Relaxed point defects in Li4Zr3S8 (R-3m)

Each is one defect in a periodic cell, named by the atoms that it adds and removes. Nearby atoms may have rearranged, and its site needn't be the most stable one. Unless it was free, the lattice is the bulk crystal's, which may come from another functional.

One S vacancy (Li16S31Zr12, net moment 1 μB), relaxed in r2SCAN:
59
Lattice="-7.3771 -4.2592 6.0817 0 8.5184 6.0817 -7.3771 4.2592 -6.0817" pbc="T T T"
S -9.179 3.228 -4.501
S -5.568 3.219 -4.495
S -7.377 6.389 -4.474
Zr -5.538 5.32 -3.051
S -7.391 4.266 -1.547
Li -1.837 3.055 -0.067
Li -12.894 3.185 0.002
Li -9.21 3.174 -0.01
Li -5.547 3.175 -0.005
Li -7.34 6.366 0.005
Li -3.789 -0.006 0.056
S -5.525 -1.07 1.528
S -11.063 2.128 1.525
S -3.711 2.173 1.546
S -7.356 8.506 1.507
S -9.182 -1.044 1.626
S -7.375 2.085 1.626
S -12.91 5.324 1.608
S -9.26 5.342 1.587
S -5.387 5.318 1.601
S -3.61 8.395 1.601
S -11.074 8.465 1.581
Li -11.1 -2.07 3.018
Zr -7.3 -2.032 3.012
Zr -5.579 0.949 3.012
Zr -1.874 1.047 3.006
Zr -11.065 4.265 3.031
Li -7.446 4.259 3.018
Zr -9.216 7.452 3.018
Li -11.037 10.631 3.039
Zr -7.373 10.644 3.018
Zr -9.235 1.073 3.052
Li -14.538 4.134 3.131
Zr -5.514 7.443 3.055
Zr -3.969 4.087 3.252
S -1.865 3.283 4.329
S -7.366 6.42 4.444
S -9.172 9.555 4.448
S -5.554 9.558 4.444
S -11.072 0.045 4.491
S -3.683 0.055 4.47
S -12.831 3.149 4.51
S -9.264 3.177 4.491
S -11.078 6.397 4.535
S -3.647 6.365 4.501
S -9.2 -3.096 4.601
S -7.404 0.015 4.603
S -5.607 3.126 4.601
Li -7.253 2.193 6.015
Li -12.872 5.304 6.086
Li -9.212 5.346 6.076
Li -1.841 5.322 6.051
Li -5.577 5.414 6.137
Li -11.042 8.519 6.072
S -7.426 4.257 7.628
Zr -5.532 3.229 9.088
Zr -9.213 3.523 9.333
S -7.464 2.103 10.411
S -5.578 5.291 10.552
